Relaxed point defects in HgAs2Sn6 (Fd-3m)

Each is one defect in a periodic cell, named by the atoms that it adds and removes. Nearby atoms may have rearranged, and its site needn't be the most stable one. Unless it was free, the lattice is the bulk crystal's, which may come from another functional.

One interstitial As atom (As17Hg8Sn48, charge +3), loosely relaxed in r2SCAN:
73
Lattice="-8.4895 -8.4895 0 8.4895 -8.4895 0 0 0 16.9789" pbc="T T T"
Hg -0.021 -0.036 -0.001
As 0.625 -13.252 0.576
As -4.857 -7.942 0.613
Sn 1.129 -10.667 1.126
Sn -2.29 -7.372 1.138
Sn -5.447 -10.527 1.229
Sn -1.923 -13.95 1.268
As -5.56 -5.566 1.34
Sn 5.404 -9.602 1.896
Sn -1.1 -3.142 1.915
Sn -3.128 -11.654 2.438
Sn -1.156 -9.611 2.447
Sn 3.105 -10.679 3.161
Sn -2.293 -5.378 3.155
Sn 6.635 -7.452 3.274
Sn 1.089 -1.945 3.27
As -7.734 -7.819 3.567
As 3.634 -13.268 3.672
Hg -0.06 -12.673 4.344
Hg -4.224 -8.524 4.32
As -3.461 -12.045 5.047
As -0.787 -9.203 5.05
Sn 1.826 -9.583 5.442
Sn -1.133 -6.589 5.44
Sn 5.349 -6.171 5.448
Sn 2.426 -3.147 5.464
Sn -7.445 -7.483 6.185
Sn 2.99 -13.934 6.251
Sn 3.098 -7.376 6.681
Sn 1.117 -5.344 6.665
Sn 1.824 -11.632 7.408
Sn -6.074 -9.613 7.444
Sn -3.153 -6.565 7.435
Sn -1.135 -14.667 7.454
As -0.781 -12.05 7.783
As -3.468 -9.182 7.781
Hg -0.017 -8.498 8.505
Hg 4.226 -4.256 8.558
As 3.463 -7.797 9.282
As 0.775 -4.938 9.264
Sn 3.139 -10.415 9.616
Sn -1.83 -5.35 9.646
Sn 1.118 -2.324 9.647
Sn 6.07 -7.395 9.659
Sn -1.132 -11.636 10.391
Sn -3.107 -9.597 10.394
Sn 7.367 -9.587 10.885
Sn -3.092 -3.134 10.852
Sn -2.412 -13.836 11.619
Sn -5.354 -10.803 11.647
Sn 1.118 -10.392 11.615
Sn -1.819 -7.393 11.616
As 0.789 -7.777 12.001
As 3.482 -4.924 12.033
Hg 4.262 -8.496 12.769
Hg 0.01 -4.229 12.76
As 7.696 -9.198 13.509
As -3.475 -3.56 13.459
Sn -1.142 -15.069 13.843
Sn 2.423 -11.586 13.832
Sn -3.09 -6.16 13.829
Sn -6.671 -9.603 13.853
Sn 1.167 -7.342 14.601
Sn 3.161 -5.31 14.638
Sn 1.148 -13.828 14.984
Sn -5.368 -7.375 15.011
Sn 2.419 -9.561 15.835
Sn 5.393 -6.542 15.901
Sn -1.092 -6.154 15.857
Sn 1.856 -3.114 15.867
As 5.018 -9.166 16.279
As -0.747 -3.553 16.297
Hg 4.58 -12.248 16.653

One interstitial As atom (As17Hg8Sn48, charge -1), loosely relaxed in r2SCAN:
73
Lattice="-8.4895 -8.4895 0 8.4895 -8.4895 0 0 0 16.9789" pbc="T T T"
As 0.471 -13.276 0.559
As -4.759 -7.774 0.702
Sn -2.049 -13.838 1.131
Sn 1.254 -10.79 1.222
Sn -5.417 -10.356 1.203
Sn -2.117 -7.289 1.193
Sn -1.268 -2.875 1.793
Sn 5.028 -9.467 1.912
As -5.978 -6.139 2.101
Sn -3.137 -11.55 2.411
Sn -1.053 -9.609 2.411
Sn 6.545 -7.376 3.152
Sn -2.093 -5.253 3.168
Sn 1.043 -1.826 3.173
Sn 3.247 -11.324 3.253
As 0.754 -16.16 3.554
As -4.436 -6.162 4.011
Hg 0.029 -12.706 4.268
Hg -4.023 -8.928 4.494
As -3.494 -11.898 5.01
As -0.724 -9.213 5.008
Sn 1.947 -9.501 5.106
Sn 5.314 -6.073 5.347
Sn -1.003 -6.589 5.421
Sn 2.374 -3.103 5.379
Sn 1.096 -15.876 6.243
Sn 3.091 -13.88 6.363
Sn 3.17 -7.406 6.65
Sn 1.213 -5.351 6.694
Sn 1.822 -11.445 7.227
Sn -1.165 -14.595 7.369
Sn -6.055 -9.594 7.413
Sn -3.051 -6.578 7.454
As -0.752 -11.988 7.769
As -3.434 -9.199 7.781
Hg 0.033 -8.485 8.408
Hg -4.217 -12.698 8.488
As 3.502 -7.78 9.281
As 0.806 -4.927 9.298
Sn 3.129 -10.397 9.557
Sn 6.096 -7.354 9.608
Sn 1.128 -2.306 9.627
Sn -1.794 -5.339 9.669
Sn -1.091 -11.613 10.378
Sn -3.079 -9.581 10.395
Sn -3.115 -3.12 10.842
Sn 7.363 -9.565 10.856
Sn -2.414 -13.811 11.591
Sn -5.351 -10.754 11.638
Sn 1.149 -10.362 11.606
Sn -1.852 -7.36 11.656
As 0.754 -7.749 11.969
As 3.478 -4.883 11.977
Hg 4.228 -8.441 12.693
Hg -0.047 -4.102 12.812
As 7.736 -9.189 13.477
As -3.468 -3.501 13.456
Sn -1.193 -15.077 13.82
Sn 2.421 -11.553 13.846
Sn -6.618 -9.534 13.881
Sn -3.133 -6.111 13.874
Sn 1.143 -7.339 14.569
Sn 3.102 -5.285 14.575
Sn 1.009 -13.728 15.006
Sn -5.455 -7.227 15.107
Sn 5.287 -6.586 15.834
Sn -1.07 -6.082 15.841
Sn 2.352 -9.562 15.868
Sn 1.865 -3.079 15.885
As 4.957 -9.186 16.215
As -0.748 -3.462 16.194
Hg 4.276 -12.58 16.927
Hg 8.369 -8.518 16.939

One interstitial As atom (As17Hg8Sn48, charge -3), loosely relaxed in r2SCAN:
73
Lattice="-8.4895 -8.4895 0 8.4895 -8.4895 0 0 0 16.9789" pbc="T T T"
Hg -4.223 -4.302 0.093
As 0.792 -13.436 0.698
As -5.006 -7.865 0.666
Sn -1.81 -13.863 1.125
Sn 1.135 -10.813 1.106
Sn -5.351 -10.449 1.091
Sn -2.532 -7.07 1.462
Sn 5.425 -9.599 1.87
Sn -1.075 -3.151 1.867
Sn -1.14 -9.51 2.241
Sn -3.066 -11.627 2.327
Sn 3.143 -10.788 3.145
Sn 1.151 -1.879 3.126
Sn 6.678 -7.384 3.153
As 3.56 -13.398 3.525
As -7.674 -7.75 3.478
Sn -2.31 -4.68 3.913
Hg -4.154 -8.473 4.248
Hg -0.01 -12.744 4.279
As -3.462 -12.107 4.926
As -0.658 -9.446 4.875
Sn -1.029 -6.858 5.257
Sn 2.428 -3.141 5.332
Sn 1.974 -9.478 5.383
Sn 5.23 -6.266 5.351
Sn 3.16 -13.788 6.123
Sn -7.328 -7.35 6.094
As -1.96 -3.282 6.127
Sn 0.286 -4.619 6.485
Sn 2.78 -7.043 6.745
Sn -1.149 -14.663 7.301
Sn 1.842 -11.591 7.311
Sn -6.07 -9.584 7.331
Sn -3.027 -6.512 7.302
As -0.767 -12.044 7.747
As -3.492 -9.177 7.783
Hg -0.017 -8.441 8.418
Hg 4.23 -4.244 8.411
As 0.763 -4.884 9.083
As 3.51 -7.851 9.236
Sn 6.097 -7.402 9.548
Sn 3.138 -10.449 9.568
Sn -1.806 -5.366 9.613
Sn 1.117 -2.295 9.579
Sn -1.124 -11.641 10.356
Sn -3.114 -9.601 10.358
Sn 7.343 -9.603 10.836
Sn -3.112 -3.182 10.848
Sn -2.405 -13.869 11.559
Sn -5.373 -10.82 11.609
Sn 1.151 -10.451 11.611
Sn -1.824 -7.399 11.617
As 0.777 -7.837 11.997
As 3.481 -4.948 11.977
Hg 4.25 -8.485 12.696
Hg -0.02 -4.257 12.756
As 7.719 -9.181 13.449
As -3.45 -3.579 13.465
Sn -1.119 -15.051 13.819
Sn -6.655 -9.615 13.838
Sn 2.435 -11.631 13.866
Sn -3.051 -6.194 13.883
Sn 1.112 -7.4 14.614
Sn 3.109 -5.366 14.587
Sn 1.161 -13.859 15.076
Sn -5.343 -7.415 15.065
Sn 1.838 -3.159 15.84
Sn 2.428 -9.602 15.858
Sn 5.379 -6.565 15.858
Sn -1.131 -6.293 16.016
As 5.031 -9.177 16.229
As -0.753 -3.641 16.243
Hg -8.461 -8.496 16.972

One interstitial As atom (As17Hg8Sn48, charge +2, atomic moments summing to 0.5 μB), loosely relaxed in r2SCAN:
73
Lattice="-8.4895 -8.4895 0 8.4895 -8.4895 0 0 0 16.9789" pbc="T T T"
As 0.574 -13.3 0.591
As -4.834 -7.905 0.611
Sn -1.989 -13.859 1.139
Sn 1.148 -10.726 1.144
Sn -5.368 -10.486 1.128
Sn -2.267 -7.335 1.153
Sn 5.397 -9.59 1.856
Sn -1.083 -3.111 1.861
As 2.319 -14.646 1.985
Sn -3.127 -11.625 2.441
Sn -1.125 -9.597 2.428
Sn 6.591 -7.359 3.145
Sn 3.131 -10.708 3.154
Sn -2.245 -5.344 3.153
Sn 1.164 -1.922 3.155
As -7.762 -7.786 3.557
As 3.689 -13.276 3.736
Hg -0.059 -12.643 4.357
Hg -4.149 -8.553 4.366
As -0.747 -9.192 5.036
As -3.446 -12.008 5.055
Sn 1.865 -9.568 5.425
Sn -1.086 -6.577 5.426
Sn 5.38 -6.142 5.408
Sn 2.435 -3.1 5.422
Sn -7.34 -7.363 6.19
Sn 3.12 -13.837 6.295
Sn 1.156 -5.315 6.644
Sn 3.135 -7.351 6.661
Sn -1.104 -14.634 7.427
Sn 1.835 -11.589 7.424
Sn -6.06 -9.573 7.42
Sn -3.086 -6.577 7.451
As -0.77 -12.016 7.79
As -3.447 -9.19 7.783
Hg 0.003 -8.491 8.479
Hg 4.225 -4.268 8.557
As 0.799 -4.917 9.245
As 3.487 -7.769 9.268
Sn 3.144 -10.383 9.63
Sn 6.096 -7.375 9.63
Sn 1.127 -2.303 9.618
Sn -1.798 -5.335 9.65
Sn -1.116 -11.617 10.401
Sn -3.093 -9.582 10.4
Sn 7.366 -9.585 10.861
Sn -3.098 -3.133 10.861
Sn -2.399 -13.829 11.608
Sn -5.349 -10.802 11.623
Sn 1.138 -10.391 11.636
Sn -1.806 -7.373 11.621
As 0.796 -7.777 12.001
As 3.487 -4.925 11.992
Hg 4.256 -8.473 12.753
Hg 0.01 -4.211 12.754
As 7.732 -9.191 13.476
As -3.449 -3.522 13.475
Sn -1.143 -15.072 13.832
Sn -6.638 -9.597 13.836
Sn -3.096 -6.136 13.824
Sn 2.434 -11.598 13.853
Sn 1.148 -7.359 14.604
Sn 3.129 -5.328 14.593
Sn 1.139 -13.838 14.999
Sn -5.372 -7.352 15.011
Sn 2.403 -9.58 15.849
Sn 5.339 -6.605 15.848
Sn -1.095 -6.134 15.848
Sn 1.843 -3.13 15.836
As 5.016 -9.228 16.222
As -0.769 -3.517 16.233
Hg -0.078 -0.078 16.896
Hg 4.266 -12.628 16.969

One interstitial As atom (As17Hg8Sn48, charge -2, atomic moments summing to 0.5 μB), loosely relaxed in r2SCAN:
73
Lattice="-8.4895 -8.4895 0 8.4895 -8.4895 0 0 0 16.9789" pbc="T T T"
Hg -4.233 -4.295 0.107
As 0.778 -13.408 0.702
As -4.963 -7.8 0.702
Sn -1.823 -13.833 1.104
Sn 1.143 -10.792 1.109
Sn -5.38 -10.391 1.083
Sn -2.431 -7.162 1.373
Sn 5.404 -9.574 1.88
Sn -1.107 -3.135 1.907
Sn -3.137 -11.632 2.306
Sn -1.152 -9.587 2.281
Sn 6.667 -7.346 3.131
Sn 1.13 -1.856 3.116
Sn 3.156 -10.8 3.154
As 3.51 -13.418 3.503
As -7.698 -7.73 3.498
Sn -2.3 -5.042 3.678
Hg 0.004 -12.805 4.249
Hg -4.161 -8.452 4.253
As -3.519 -12.058 4.911
As -0.678 -9.743 4.921
Sn -1.048 -7.133 5.27
Sn 5.262 -6.198 5.337
Sn 2.375 -3.124 5.328
Sn 1.962 -9.572 5.41
Sn 1.107 -15.855 6.113
Sn 3.087 -13.812 6.093
As -1.859 -3.772 6.106
Sn 0.578 -5.033 6.491
Sn 2.874 -7.143 6.661
Sn -2.952 -6.279 7.221
Sn -1.163 -14.61 7.323
Sn -6.078 -9.581 7.343
Sn 1.886 -11.615 7.393
As -0.738 -12 7.76
As -3.508 -9.03 7.777
Hg -0.034 -8.474 8.415
Hg 4.194 -4.215 8.405
As 3.488 -7.8 9.2
As 0.788 -4.915 9.181
Sn 3.141 -10.401 9.622
Sn 6.079 -7.344 9.569
Sn 1.095 -2.3 9.564
Sn -1.795 -5.326 9.653
Sn -3.138 -9.565 10.342
Sn -1.13 -11.594 10.36
Sn 7.352 -9.552 10.83
Sn -3.097 -3.13 10.883
Sn -2.41 -13.812 11.578
Sn -5.391 -10.782 11.597
Sn 1.133 -10.4 11.636
Sn -1.842 -7.379 11.629
As 0.763 -7.787 12.011
As 3.476 -4.905 11.984
Hg 4.255 -8.45 12.726
Hg 0 -4.231 12.736
As 7.728 -9.136 13.439
As -3.446 -3.536 13.496
Sn -1.118 -15.013 13.82
Sn -6.651 -9.565 13.834
Sn 2.439 -11.597 13.872
Sn -3.072 -6.154 13.882
Sn 1.125 -7.359 14.621
Sn 3.109 -5.31 14.593
Sn 1.157 -13.818 15.083
Sn -5.348 -7.372 15.092
Sn 5.37 -6.542 15.849
Sn 1.812 -3.105 15.835
Sn 2.423 -9.569 15.864
Sn -1.117 -6.214 15.976
As 5.026 -9.158 16.243
As -0.774 -3.574 16.273
Hg -0.004 -16.96 16.947

Hg in place of one Sn atom (As16Hg9Sn47, charge +2), relaxed in r2SCAN:
72
Lattice="-8.4895 -8.4895 0 8.4895 -8.4895 0 0 0 16.9789" pbc="T T T"
As 0.796 -13.348 0.713
As -5.036 -7.801 0.741
Sn 1.091 -10.72 1.046
Sn -1.801 -13.792 1.101
Sn -5.341 -10.415 1.094
Sn -2.448 -7.344 1.135
Sn 5.404 -9.57 1.86
Sn -1.132 -3.146 1.905
Sn -3.088 -11.605 2.375
Sn -1.147 -9.535 2.351
Sn 3.101 -10.75 3.047
Sn 6.65 -7.344 3.083
Sn -2.467 -5.327 3.141
Sn 1.163 -1.953 3.125
As 3.392 -13.354 3.296
As -7.768 -7.856 3.609
Hg 0.029 -12.722 4.182
Hg -4.248 -8.443 4.342
As -3.455 -12.047 4.974
As -0.827 -9.138 4.957
Sn 1.792 -9.557 5.265
Sn 5.348 -6.172 5.306
Sn -1.231 -6.529 5.442
Sn 2.438 -3.148 5.374
Hg -5.156 -5.35 5.864
Sn -7.392 -7.488 6.173
Sn 3.096 -7.398 6.588
Sn 1.11 -5.345 6.609
Sn -1.15 -14.623 7.343
Sn 1.737 -11.584 7.356
Sn -5.934 -9.651 7.418
Sn -3.213 -6.509 7.543
As -0.835 -12.026 7.81
As -3.373 -9.135 7.864
Hg 0.059 -8.63 8.426
Hg -4.253 -12.724 8.516
As 3.537 -7.855 9.176
As 0.831 -4.925 9.225
Sn 3.168 -10.46 9.607
Sn 6.117 -7.365 9.604
Sn 1.142 -2.308 9.623
Sn -1.755 -5.348 9.689
Sn -1.121 -11.65 10.431
Sn -3.081 -9.593 10.466
Sn 7.39 -9.562 10.871
Sn -3.051 -3.14 10.892
Sn -2.42 -13.852 11.63
Sn 1.16 -10.439 11.644
Sn -5.361 -10.804 11.667
Sn -1.788 -7.389 11.672
As 0.808 -7.82 12.006
As 3.466 -4.933 12
Hg 4.28 -8.484 12.71
Hg 0.023 -4.221 12.755
As 7.737 -9.163 13.481
As -3.41 -3.536 13.493
Sn -1.113 -15.041 13.854
Sn 2.473 -11.618 13.878
Sn -6.643 -9.578 13.877
Sn -3.104 -6.15 13.873
Sn 1.14 -7.364 14.612
Sn 3.116 -5.326 14.613
Sn 1.147 -13.814 15.089
Sn -5.372 -7.369 15.107
Sn 2.442 -9.56 15.831
Sn 5.376 -6.526 15.872
Sn -1.117 -6.157 15.904
Sn 1.842 -3.124 15.854
As 5.04 -9.142 16.235
As -0.755 -3.547 16.277
Hg 4.234 -12.693 16.965
Hg 8.485 -8.488 16.97

Hg in place of one Sn atom (As16Hg9Sn47, charge +4), relaxed in r2SCAN:
72
Lattice="-8.4895 -8.4895 0 8.4895 -8.4895 0 0 0 16.9789" pbc="T T T"
Hg 0.042 -16.929 0.012
As -5.034 -7.781 0.719
As 0.873 -13.368 0.756
Sn -1.739 -13.77 1.083
Sn 1.147 -10.726 1.065
Sn -5.326 -10.389 1.087
Sn -2.435 -7.367 1.067
Sn 5.474 -9.529 1.812
Sn -1.074 -3.11 1.861
Sn -1.138 -9.55 2.314
Sn -3.079 -11.617 2.357
Sn -2.409 -5.305 3.045
Sn 3.174 -10.634 3.072
Sn 6.692 -7.307 3.08
Sn 1.196 -1.915 3.131
As 3.565 -13.18 3.492
As -7.797 -7.868 3.788
Hg 0.003 -12.717 4.186
Hg -4.328 -8.406 4.326
As -0.898 -9.189 4.925
As -3.466 -12.062 4.952
Sn 1.701 -9.602 5.291
Sn -1.24 -6.571 5.338
Sn 5.299 -6.19 5.271
Sn 2.432 -3.184 5.344
Hg -5.373 -5.459 5.962
Sn -7.489 -7.496 6.362
Sn 3.057 -7.433 6.562
Sn 1.068 -5.378 6.563
Sn 1.592 -11.686 7.327
Sn -1.294 -14.617 7.385
Sn -5.997 -9.718 7.406
Sn -3.196 -6.59 7.469
As -0.99 -12.015 7.8
As -3.462 -9.161 7.944
Hg 0.052 -8.663 8.411
Hg 4.147 -4.303 8.497
As 3.473 -8.002 9.116
As 0.775 -4.983 9.182
Sn 3.101 -10.606 9.561
Sn 6.008 -7.407 9.623
Sn -1.804 -5.377 9.647
Sn 1.099 -2.382 9.623
Sn -1.185 -11.657 10.431
Sn -3.13 -9.586 10.538
Sn 7.342 -9.588 10.849
Sn -3.086 -3.18 10.879
Sn -2.474 -13.866 11.619
Sn 1.133 -10.499 11.637
Sn -5.416 -10.847 11.674
Sn -1.756 -7.391 11.662
As 0.835 -7.871 11.984
As 3.415 -4.964 12.016
Hg 4.278 -8.5 12.7
Hg 0.04 -4.24 12.744
As 7.742 -9.122 13.439
As -3.386 -3.549 13.486
Sn -1.064 -14.998 13.828
Sn 2.501 -11.623 13.876
Sn -6.657 -9.585 13.879
Sn -3.072 -6.156 13.86
Sn 1.183 -7.39 14.592
Sn 3.143 -5.326 14.631
Sn 1.197 -13.814 15.118
Sn -5.342 -7.389 15.079
Sn 2.495 -9.564 15.836
Sn 5.434 -6.501 15.849
Sn -1.066 -6.145 15.868
Sn 1.852 -3.127 15.86
As 5.089 -9.116 16.202
As -0.745 -3.533 16.238
Hg -4.139 -4.167 16.946

Hg in place of one Sn atom (As16Hg9Sn47, charge -2), relaxed in r2SCAN:
72
Lattice="-8.4895 -8.4895 0 8.4895 -8.4895 0 0 0 16.9789" pbc="T T T"
Hg -8.485 -8.486 0.028
Hg 4.218 -12.746 0.053
As 0.776 -13.408 0.734
As -4.999 -7.806 0.74
Sn -1.825 -13.855 1.148
Sn 1.141 -10.788 1.131
Sn -5.371 -10.421 1.123
Sn -2.393 -7.375 1.136
Sn 5.368 -9.59 1.88
Sn -1.137 -3.159 1.871
Sn -3.107 -11.638 2.36
Sn -1.13 -9.598 2.356
Sn 6.638 -7.395 3.144
Sn -2.405 -5.349 3.137
Sn 1.114 -1.96 3.147
Sn 3.133 -10.779 3.173
As 3.503 -13.38 3.417
As -7.758 -7.855 3.512
Hg 0.076 -12.773 4.259
Hg -4.264 -8.425 4.26
As -3.454 -12.049 4.968
As -0.775 -9.18 4.959
Sn 1.809 -9.639 5.443
Sn -1.166 -6.581 5.41
Sn 5.385 -6.176 5.388
Sn 2.433 -3.123 5.395
Hg 3.228 -13.732 6.03
Sn -7.225 -7.259 6.069
Sn 3.102 -7.386 6.601
Sn 1.126 -5.339 6.59
Sn -1.063 -14.712 7.387
Sn 1.866 -11.754 7.366
Sn -6.114 -9.547 7.359
Sn -3.239 -6.548 7.382
As -0.768 -12.079 7.796
As -3.49 -9.191 7.781
Hg -0.051 -8.508 8.447
Hg -4.206 -12.729 8.461
As 3.462 -7.784 9.221
As 0.78 -4.926 9.198
Sn 3.088 -10.404 9.553
Sn 6.069 -7.391 9.593
Sn -1.828 -5.383 9.564
Sn 1.119 -2.31 9.576
Sn -1.132 -11.646 10.387
Sn -3.111 -9.603 10.38
Sn 7.337 -9.612 10.844
Sn -3.139 -3.17 10.804
Sn -2.417 -13.861 11.603
Sn -5.38 -10.799 11.619
Sn 1.131 -10.416 11.623
Sn -1.839 -7.374 11.6
As 0.76 -7.807 12.016
As 3.475 -4.923 12.023
Hg 4.234 -8.5 12.714
Hg -0.016 -4.255 12.7
As -3.482 -3.571 13.425
As 7.722 -9.179 13.46
Sn -1.127 -15.055 13.844
Sn -3.125 -6.179 13.836
Sn 2.414 -11.622 13.862
Sn -6.652 -9.591 13.854
Sn 1.131 -7.387 14.62
Sn 3.11 -5.342 14.624
Sn 1.131 -13.829 15.105
Sn -5.377 -7.381 15.11
Sn 2.407 -9.598 15.864
Sn 5.372 -6.556 15.882
Sn -1.129 -6.179 15.871
Sn 1.837 -3.125 15.856
As 5.012 -9.171 16.245
As -0.766 -3.564 16.241

Hg in place of one Sn atom (As16Hg9Sn47, charge +1, atomic moments summing to 0.6 μB), relaxed in r2SCAN:
72
Lattice="-8.4895 -8.4895 0 8.4895 -8.4895 0 0 0 16.9789" pbc="T T T"
Hg 0.021 -16.946 0.026
As 0.803 -13.362 0.715
As -4.988 -7.773 0.747
Sn -1.797 -13.802 1.121
Sn 1.128 -10.74 1.062
Sn -5.341 -10.38 1.117
Sn -2.385 -7.35 1.12
Sn 5.418 -9.559 1.875
Sn -1.094 -3.114 1.901
Sn -1.127 -9.564 2.342
Sn -3.095 -11.611 2.377
Sn 3.131 -10.753 3.074
Sn 6.671 -7.339 3.117
Sn -2.377 -5.328 3.112
Sn 1.169 -1.886 3.16
As 3.514 -13.348 3.328
As -7.729 -7.776 3.637
Hg 0.038 -12.732 4.184
Hg -4.24 -8.438 4.333
As -0.798 -9.149 4.948
As -3.45 -12.047 4.977
Sn 1.801 -9.608 5.31
Sn 5.324 -6.183 5.323
Sn -1.172 -6.541 5.404
Sn 2.443 -3.115 5.392
Hg -5.222 -5.331 5.886
Sn 1.089 -15.871 6.244
Sn 3.075 -7.412 6.599
Sn 1.127 -5.329 6.608
Sn 1.672 -11.747 7.289
Sn -1.227 -14.637 7.403
Sn -5.967 -9.597 7.423
Sn -3.194 -6.528 7.448
As -0.919 -12.037 7.824
As -3.389 -9.147 7.856
Hg 0.014 -8.619 8.408
Hg 4.202 -4.251 8.509
As 3.467 -7.907 9.19
As 0.813 -4.913 9.218
Sn 3.119 -10.535 9.521
Sn 6.042 -7.403 9.636
Sn -1.781 -5.363 9.631
Sn 1.132 -2.296 9.617
Sn -1.143 -11.648 10.448
Sn -3.087 -9.579 10.463
Sn -3.091 -3.17 10.848
Sn 7.357 -9.59 10.875
Sn -2.44 -13.862 11.634
Sn 1.168 -10.437 11.611
Sn -1.775 -7.371 11.647
Sn -5.367 -10.782 11.665
As 0.829 -7.806 11.982
As 3.459 -4.909 12.028
Hg 4.259 -8.5 12.715
Hg 0.021 -4.224 12.738
As 7.728 -9.169 13.486
As -3.432 -3.546 13.456
Sn -1.112 -15.044 13.854
Sn 2.458 -11.614 13.861
Sn -6.646 -9.567 13.882
Sn -3.091 -6.153 13.86
Sn 1.155 -7.365 14.596
Sn 3.123 -5.315 14.637
Sn 1.154 -13.811 15.089
Sn -5.355 -7.362 15.112
Sn 2.447 -9.563 15.83
Sn 5.387 -6.527 15.882
Sn -1.09 -6.152 15.882
Sn 1.852 -3.103 15.872
As 5.046 -9.144 16.247
As -0.745 -3.538 16.273
Hg 4.276 -12.691 16.96

Hg in place of one Sn atom (As16Hg9Sn47, charge +3, atomic moments summing to 0.6 μB), relaxed in r2SCAN:
72
Lattice="-8.4895 -8.4895 0 8.4895 -8.4895 0 0 0 16.9789" pbc="T T T"
Hg 0.039 -16.936 0.022
As 0.851 -13.364 0.734
As -5.021 -7.785 0.715
Sn 1.123 -10.728 1.039
Sn -1.755 -13.785 1.104
Sn -5.335 -10.394 1.094
Sn -2.426 -7.357 1.083
Sn 5.452 -9.544 1.833
Sn -1.087 -3.115 1.867
Sn -1.145 -9.554 2.309
Sn -3.09 -11.615 2.357
Sn 3.139 -10.682 3.038
Sn 6.683 -7.33 3.093
Sn -2.402 -5.311 3.069
Sn 1.186 -1.924 3.138
As 3.54 -13.241 3.462
As -7.785 -7.865 3.76
Hg 0.012 -12.719 4.176
Hg -4.31 -8.398 4.316
As -0.858 -9.168 4.914
As -3.461 -12.056 4.958
Sn 1.742 -9.603 5.271
Sn 5.308 -6.186 5.285
Sn -1.221 -6.561 5.361
Sn 2.435 -3.172 5.359
Hg -5.34 -5.446 5.973
Sn -7.465 -7.48 6.337
Sn 3.066 -7.435 6.562
Sn 1.09 -5.373 6.573
Sn 1.602 -11.676 7.32
Sn -1.274 -14.627 7.391
Sn -5.968 -9.691 7.416
Sn -3.184 -6.576 7.47
As -0.976 -12.024 7.812
As -3.408 -9.172 7.897
Hg 0.047 -8.663 8.403
Hg 4.158 -4.303 8.512
As 3.467 -7.961 9.136
As 0.787 -4.953 9.189
Sn 3.103 -10.573 9.553
Sn 6.017 -7.403 9.633
Sn -1.795 -5.374 9.647
Sn 1.106 -2.346 9.623
Sn -1.173 -11.668 10.445
Sn -3.112 -9.596 10.5
Sn 7.348 -9.586 10.865
Sn -3.088 -3.173 10.864
Sn -2.463 -13.873 11.64
Sn 1.137 -10.493 11.634
Sn -5.398 -10.824 11.666
Sn -1.77 -7.4 11.655
As 0.821 -7.865 11.989
As 3.43 -4.946 12.021
Hg 4.256 -8.511 12.696
Hg 0.031 -4.245 12.74
As 7.725 -9.162 13.469
As -3.405 -3.548 13.47
Sn -1.092 -15.033 13.847
Sn 2.482 -11.634 13.87
Sn -6.658 -9.586 13.872
Sn -3.083 -6.153 13.854
Sn 1.168 -7.378 14.595
Sn 3.131 -5.323 14.634
Sn 1.177 -13.827 15.1
Sn -5.349 -7.389 15.078
Sn 2.471 -9.568 15.817
Sn 5.409 -6.507 15.872
Sn -1.084 -6.142 15.873
Sn 1.853 -3.115 15.859
As 5.065 -9.12 16.219
As -0.746 -3.529 16.244
Hg -4.168 -4.18 16.944

Hg in place of one Sn atom (As16Hg9Sn47, charge -1, atomic moments summing to 0.6 μB), relaxed in r2SCAN:
72
Lattice="-8.4895 -8.4895 0 8.4895 -8.4895 0 0 0 16.9789" pbc="T T T"
Hg 4.231 -12.743 0.031
Hg -8.475 -8.479 0.028
As 0.781 -13.404 0.723
As -4.992 -7.8 0.739
Sn -1.821 -13.844 1.135
Sn 1.137 -10.785 1.112
Sn -5.364 -10.411 1.116
Sn -2.385 -7.375 1.129
Sn 5.38 -9.59 1.882
Sn -1.124 -3.147 1.883
Sn -3.106 -11.634 2.364
Sn -1.126 -9.595 2.356
Sn 3.132 -10.791 3.147
Sn 6.65 -7.381 3.133
Sn -2.385 -5.355 3.131
Sn 1.13 -1.921 3.147
As 3.518 -13.39 3.408
As -7.733 -7.803 3.545
Hg 0.053 -12.757 4.237
Hg -4.254 -8.444 4.274
As -3.453 -12.053 4.967
As -0.773 -9.182 4.962
Sn 1.815 -9.649 5.409
Sn -1.156 -6.58 5.406
Sn 5.355 -6.184 5.36
Sn 2.435 -3.118 5.383
Hg -5.266 -5.269 6.006
Sn 1.156 -15.804 6.148
Sn 3.091 -7.402 6.603
Sn 1.132 -5.337 6.589
Sn 1.761 -11.771 7.344
Sn -1.15 -14.659 7.405
Sn -6.033 -9.562 7.372
Sn -3.221 -6.546 7.386
As -0.855 -12.046 7.807
As -3.425 -9.184 7.792
Hg -0.024 -8.521 8.429
Hg 4.237 -4.239 8.469
As 3.455 -7.835 9.215
As 0.79 -4.912 9.197
Sn 3.092 -10.464 9.537
Sn 6.053 -7.408 9.611
Sn -1.815 -5.381 9.571
Sn 1.119 -2.294 9.577
Sn -1.145 -11.647 10.416
Sn -3.106 -9.591 10.401
Sn -3.128 -3.182 10.816
Sn 7.337 -9.614 10.856
Sn -2.431 -13.867 11.609
Sn -5.379 -10.795 11.624
Sn 1.14 -10.425 11.619
Sn -1.822 -7.369 11.609
As 0.781 -7.806 11.998
As 3.462 -4.923 12.015
Hg 4.233 -8.502 12.715
Hg -0.007 -4.251 12.707
As -3.47 -3.567 13.434
As 7.718 -9.183 13.469
Sn -1.128 -15.058 13.844
Sn -3.117 -6.176 13.842
Sn 2.425 -11.623 13.862
Sn -6.654 -9.59 13.857
Sn 1.137 -7.385 14.607
Sn 3.111 -5.337 14.621
Sn 1.135 -13.83 15.096
Sn -5.372 -7.382 15.108
Sn 2.417 -9.592 15.857
Sn 5.371 -6.555 15.879
Sn -1.116 -6.175 15.87
Sn 1.836 -3.124 15.857
As 5.02 -9.17 16.25
As -0.764 -3.559 16.252
